Relaxed structures: P63/mmc Cr2AlC(0001) on I4/mcm W5Si3(101)

8 cells of Cr2AlC(0001) on 1 of W5Si3(101), with [5-4-10] along [1-1-1]; the film is strained by −1.9% and −4.5% in the plane and +1.5% along its normal. The learned potential PET-MAD placed the film on the substrate, for up to three pairs of terminations. DFT then relaxed up to 6 Å on each side of the interface, with the rest of the substrate held and the rest of the film rigid, and the same atoms of each slab alone.

The interface (16 Al, 16 C, 32 Cr, 18 Si and 30 W atoms), relaxed in r2SCAN+rVV10:
112
Lattice="7.2181 0 0 0.8402 7.169 0 0 0 38.4" pbc="T T F"
W 6.858 3.23 7.029
Si 3.027 0.553 7.224
Si 4.474 4.111 7.201
W 0.497 0.773 7.369
Si 1.091 5.264 7.549
W 5.949 6.189 7.527
W 2.231 2.974 7.8
W 5.058 1.725 8.22
W 3.244 5.76 8.802
Si 7.347 2.296 9.401
W 6.099 4.461 9.487
W 7.815 6.931 9.553
Si 3.798 3.392 9.661
W 2.405 1.169 9.796
Si 5.229 6.816 10.001
W 1.455 4.172 10.412
W 5.268 1.801 11.04
Si 2.328 6.331 11.412
W 4.314 4.814 11.693
Si 2.945 2.627 11.828
W 6.986 6.2 11.794
W 0.613 1.516 11.923
Si 6.55 3.673 12.167
W 3.464 0.211 12.571
W 1.577 4.274 13.233
Si 5.71 0.812 13.638
W 4.424 3.003 13.897
Si 2.117 1.85 14.017
W 6.137 5.444 14.031
W 1.634 6.825 14.063
Si 3.567 5.324 14.411
W 7.01 2.663 14.726
W 3.611 0.304 15.469
Si 0.597 4.773 15.891
W 2.61 3.28 16.081
W 6.253 0.035 16.18
Si 1.268 1.108 16.212
Si 4.95 2.246 16.349
W 5.247 4.78 16.312
W 2.603 5.885 16.982
W 7.131 2.693 17.744
W 2.655 1.445 18.279
W 6.927 5.415 18.359
W 5.261 0.971 18.517
W 4.454 3.663 18.49
Si 0.435 0.244 18.591
Si 1.921 3.965 18.634
Si 4.52 6.229 18.581
Cr 2.503 5.915 20.367
Cr 1.091 1.481 20.54
Cr 3.701 0.563 20.634
Cr 5.712 2.377 20.59
Cr 3.11 3.213 20.599
Cr 7.694 4.115 20.575
Cr 5.136 5.024 20.614
Cr 7.122 6.853 20.611
C 2.126 0.232 21.614
C 3.552 4.76 21.64
C 1.012 5.635 21.625
C 6.779 1.171 21.7
C 4.177 2.05 21.715
C 1.557 2.954 21.701
C 6.186 3.854 21.73
C 5.589 6.536 21.73
Cr 5.236 0.872 22.817
Cr 2.616 1.737 22.78
Cr 7.244 2.653 22.821
Cr 4.626 3.566 22.794
Cr 2.035 4.46 22.767
Cr 6.681 5.35 22.801
Cr 4.021 6.235 22.769
Cr 1.457 7.129 22.756
Al 3.664 0.579 24.898
Al 1.072 1.463 24.9
Al 5.679 2.382 24.906
Al 3.075 3.271 24.895
Al 0.488 4.169 24.904
Al 5.093 5.072 24.894
Al 2.494 5.955 24.898
Al 7.125 6.855 24.906
Cr 5.227 0.859 26.997
Cr 2.626 1.755 26.997
Cr 7.242 2.651 26.997
Cr 4.64 3.547 26.997
Cr 2.038 4.443 26.997
Cr 6.655 5.339 26.997
Cr 4.053 6.236 26.997
Cr 1.451 7.132 26.997
C 2.156 0.254 28.108
C 6.773 1.15 28.108
C 4.171 2.046 28.108
C 1.569 2.943 28.108
C 6.185 3.839 28.108
C 3.584 4.735 28.108
C 0.982 5.631 28.108
C 5.598 6.527 28.108
Cr 3.7 0.547 29.202
Cr 1.099 1.443 29.202
Cr 5.715 2.339 29.202
Cr 3.113 3.235 29.202
Cr 0.511 4.132 29.202
Cr 5.128 5.028 29.202
Cr 2.526 5.924 29.202
Cr 7.142 6.82 29.202
Al 5.247 0.845 31.38
Al 2.645 1.741 31.38
Al 7.261 2.638 31.38
Al 4.659 3.534 31.38
Al 2.058 4.43 31.38
Al 6.674 5.326 31.38
Al 4.072 6.222 31.38
Al 1.47 7.118 31.38

The strained slab of P63/mmc Cr2AlC(0001) alone (16 Al, 16 C and 32 Cr atoms), relaxed in r2SCAN+rVV10:
64
Lattice="7.2181 0 0 0.8402 7.169 0 0 0 24" pbc="T T F"
Cr 3.692 0.528 6.64
Cr 1.091 1.424 6.64
Cr 5.707 2.32 6.64
Cr 3.105 3.217 6.64
Cr 0.504 4.113 6.64
Cr 5.12 5.009 6.64
Cr 2.518 5.905 6.639
Cr 7.135 6.801 6.64
C 2.147 0.238 7.693
C 6.763 1.134 7.694
C 4.161 2.03 7.693
C 1.559 2.926 7.693
C 6.176 3.822 7.693
C 3.574 4.718 7.693
C 0.972 5.614 7.693
C 5.588 6.511 7.693
Cr 5.219 0.84 8.82
Cr 2.618 1.737 8.819
Cr 7.234 2.633 8.82
Cr 4.632 3.529 8.819
Cr 2.03 4.425 8.819
Cr 6.647 5.321 8.819
Cr 4.045 6.217 8.819
Cr 1.443 7.113 8.819
Al 3.667 0.557 10.92
Al 1.065 1.453 10.92
Al 5.682 2.349 10.92
Al 3.08 3.245 10.92
Al 7.696 4.141 10.92
Al 5.095 5.037 10.92
Al 2.493 5.933 10.92
Al 7.109 6.829 10.92
Cr 5.222 0.837 13.017
Cr 2.62 1.733 13.017
Cr 7.237 2.63 13.017
Cr 4.635 3.526 13.017
Cr 2.033 4.422 13.017
Cr 6.649 5.318 13.017
Cr 4.048 6.214 13.017
Cr 1.446 7.11 13.017
C 2.151 0.233 14.129
C 6.767 1.129 14.129
C 4.166 2.025 14.129
C 1.564 2.921 14.129
C 6.18 3.817 14.129
C 3.578 4.713 14.129
C 0.977 5.609 14.129
C 5.593 6.506 14.129
Cr 3.695 0.526 15.222
Cr 1.093 1.422 15.222
Cr 5.71 2.318 15.222
Cr 3.108 3.214 15.222
Cr 0.506 4.11 15.222
Cr 5.122 5.006 15.222
Cr 2.521 5.902 15.222
Cr 7.137 6.798 15.222
Al 5.241 0.824 17.4
Al 2.639 1.72 17.4
Al 7.256 2.616 17.4
Al 4.654 3.512 17.4
Al 2.052 4.408 17.4
Al 6.669 5.304 17.4
Al 4.067 6.201 17.4
Al 1.465 7.097 17.4

The interface (16 Al, 16 C, 32 Cr, 18 Si and 30 W atoms), relaxed in r2SCAN+rVV10:
112
Lattice="7.2181 0 0 0.8402 7.169 0 0 0 38.4" pbc="T T F"
W 3.081 5.732 6.808
Si 3.139 0.839 7.283
W 6.935 3.111 7.327
Si 4.581 3.942 7.58
W 0.652 0.61 7.722
W 5.751 6.215 7.838
Si 0.871 5.255 8.002
W 2.203 3.08 8.109
W 5.118 1.664 8.626
W 3.202 5.76 9.273
Si 7.371 2.312 9.71
W 6.076 4.485 9.848
Si 3.785 3.366 10.017
W 7.827 6.947 9.95
W 2.396 1.173 10.16
Si 5.232 6.829 10.374
W 1.445 4.167 10.793
W 5.266 1.805 11.437
Si 2.301 6.323 11.847
W 4.305 4.8 12.07
Si 2.941 2.616 12.186
W 6.97 6.201 12.186
W 0.613 1.516 12.302
Si 6.55 3.673 12.547
W 3.464 0.211 12.951
W 1.577 4.274 13.613
Si 5.717 0.821 14.011
W 4.453 2.98 14.288
Si 2.11 1.862 14.381
W 6.112 5.466 14.403
W 1.6 6.843 14.476
Si 3.558 5.341 14.761
W 7.01 2.688 15.1
W 3.61 0.345 15.819
Si 0.658 4.822 16.203
W 2.647 3.303 16.422
W 6.164 0.062 16.63
Si 1.224 1.146 16.589
W 5.263 4.762 16.637
Si 4.895 2.176 16.953
W 2.669 5.958 17.333
W 7.074 2.76 18.106
W 2.709 1.501 18.569
W 7.131 5.46 18.667
Si 4.821 6.468 18.715
W 4.524 3.785 18.838
Si 0.314 0.407 18.857
Si 1.976 3.994 18.896
Cr 2.549 5.998 20.562
Cr 3.764 0.645 20.8
Cr 1.118 1.585 20.759
Cr 5.777 2.449 20.798
Cr 0.529 4.179 20.829
Cr 3.159 3.289 20.869
Cr 5.191 5.133 20.853
Cr 7.176 6.901 20.865
C 2.193 0.315 21.793
C 6.829 1.243 21.929
C 4.244 2.116 21.928
C 6.224 3.907 21.945
C 3.6 4.854 21.866
C 1.06 5.717 21.852
C 1.607 3.025 21.96
C 5.644 6.627 21.965
Cr 0.692 0.04 22.97
Cr 5.286 0.952 23.042
Cr 2.674 1.799 23
Cr 4.678 3.64 23.02
Cr 2.088 4.543 22.998
Cr 6.727 5.418 23.028
Cr 4.076 6.322 22.986
Cr 7.287 2.725 23.06
Al 3.717 0.655 25.122
Al 1.127 1.539 25.123
Al 5.729 2.461 25.133
Al 3.127 3.347 25.116
Al 0.539 4.246 25.13
Al 5.143 5.15 25.113
Al 2.549 6.036 25.122
Al 7.182 6.931 25.121
Cr 0.663 0.041 27.219
Cr 5.28 0.937 27.219
Cr 2.678 1.833 27.219
Cr 7.294 2.729 27.219
Cr 4.692 3.625 27.219
Cr 2.091 4.521 27.219
Cr 6.707 5.418 27.219
Cr 4.105 6.314 27.219
C 2.208 0.332 28.331
C 6.825 1.228 28.331
C 4.223 2.125 28.331
C 1.621 3.021 28.331
C 6.238 3.917 28.331
C 3.636 4.813 28.331
C 1.034 5.709 28.331
C 5.651 6.605 28.331
Cr 3.753 0.625 29.424
Cr 1.151 1.521 29.424
Cr 5.767 2.417 29.424
Cr 3.165 3.314 29.424
Cr 0.564 4.21 29.424
Cr 5.18 5.106 29.424
Cr 2.578 6.002 29.424
Cr 7.195 6.898 29.424
Al 0.682 0.027 31.602
Al 5.299 0.923 31.602
Al 2.697 1.819 31.602
Al 7.313 2.716 31.602
Al 4.711 3.612 31.602
Al 2.11 4.508 31.602
Al 6.726 5.404 31.602
Al 4.124 6.3 31.602

The interface (16 Al, 16 C, 32 Cr, 18 Si and 30 W atoms), relaxed in r2SCAN+rVV10:
112
Lattice="7.2181 0 0 0.8402 7.169 0 0 0 38.4" pbc="T T F"
Si 3.078 0.499 6.859
Si 4.639 4.054 7.05
W 0.588 0.555 7.169
W 5.978 6.251 7.272
Si 0.989 5.045 7.44
W 2.308 2.836 7.502
W 5.044 1.658 8.005
W 3.222 5.75 8.487
Si 7.35 2.299 8.938
W 6.102 4.467 9.256
W 7.861 6.914 9.325
Si 3.804 3.4 9.36
W 2.43 1.165 9.508
Si 5.218 6.803 9.706
W 1.445 4.147 10.092
W 5.262 1.792 10.746
Si 2.323 6.306 11.166
W 4.307 4.805 11.409
Si 2.943 2.622 11.537
W 6.973 6.207 11.527
W 0.613 1.514 11.613
Si 6.55 3.673 11.883
W 3.464 0.211 12.287
W 1.577 4.274 12.949
Si 5.71 0.812 13.353
W 4.428 2.969 13.598
Si 2.1 1.869 13.713
W 6.13 5.453 13.713
W 1.6 6.861 13.797
Si 3.6 5.331 14.035
W 6.996 2.674 14.41
W 3.633 0.332 15.142
Si 0.581 4.797 15.605
W 2.649 3.311 15.741
Si 1.274 1.162 15.935
W 6.204 0.049 15.977
W 5.274 4.656 15.981
Si 4.87 2.19 16.277
W 2.635 5.924 16.4
W 7.142 2.825 17.312
Si 4.944 6.413 17.745
W 2.765 1.409 18.064
W 7.246 5.441 18.241
Si 0.463 0.54 18.344
W 4.437 3.853 18.369
W 5.38 1.204 18.62
Si 1.804 3.618 18.787
W 2.779 5.868 18.913
Cr 6.099 3.283 20.493
Cr 5.495 5.967 20.489
Cr 6.661 0.554 20.686
Cr 4.023 1.539 20.706
Cr 1.533 2.362 20.799
Cr 3.451 4.205 20.779
Cr 0.933 5.073 20.756
Cr 2.916 7.006 20.876
C 5.107 0.306 21.74
C 7.145 2.106 21.734
C 6.527 4.801 21.679
C 4.587 3.006 21.762
C 3.978 5.711 21.82
C 1.935 3.888 21.911
C 1.356 6.588 21.878
C 2.555 1.264 21.992
Cr 5.623 1.815 22.865
Cr 7.569 3.607 22.897
Cr 5.045 4.505 22.873
Cr 6.996 6.279 22.876
Cr 3.639 0.018 22.955
Cr 0.943 0.942 22.99
Cr 3.035 2.749 22.988
Cr 2.436 5.415 22.975
Al 6.632 0.637 25.038
Al 4.071 1.53 25.048
Al 1.44 2.454 25.045
Al 6.061 3.321 25.024
Al 0.851 5.126 25.026
Al 5.491 6 25.043
Al 3.488 4.238 25.057
Al 2.885 6.925 25.051
Cr 3.596 0.025 27.138
Cr 0.994 0.921 27.138
Cr 5.61 1.817 27.138
Cr 3.009 2.713 27.138
Cr 7.625 3.609 27.138
Cr 5.023 4.505 27.138
Cr 2.421 5.401 27.138
Cr 7.038 6.297 27.138
C 5.141 0.316 28.249
C 2.539 1.212 28.249
C 7.155 2.108 28.249
C 4.554 3.005 28.249
C 1.952 3.901 28.249
C 6.568 4.797 28.249
C 3.966 5.693 28.249
C 1.365 6.589 28.249
Cr 6.685 0.609 29.342
Cr 4.083 1.505 29.342
Cr 1.481 2.401 29.342
Cr 6.098 3.297 29.342
Cr 3.496 4.194 29.342
Cr 0.894 5.09 29.342
Cr 5.511 5.986 29.342
Cr 2.909 6.882 29.342
Al 3.615 0.011 31.521
Al 1.013 0.907 31.521
Al 5.629 1.803 31.521
Al 3.027 2.699 31.521
Al 0.426 3.595 31.521
Al 5.042 4.492 31.521
Al 2.44 5.388 31.521
Al 7.057 6.284 31.521
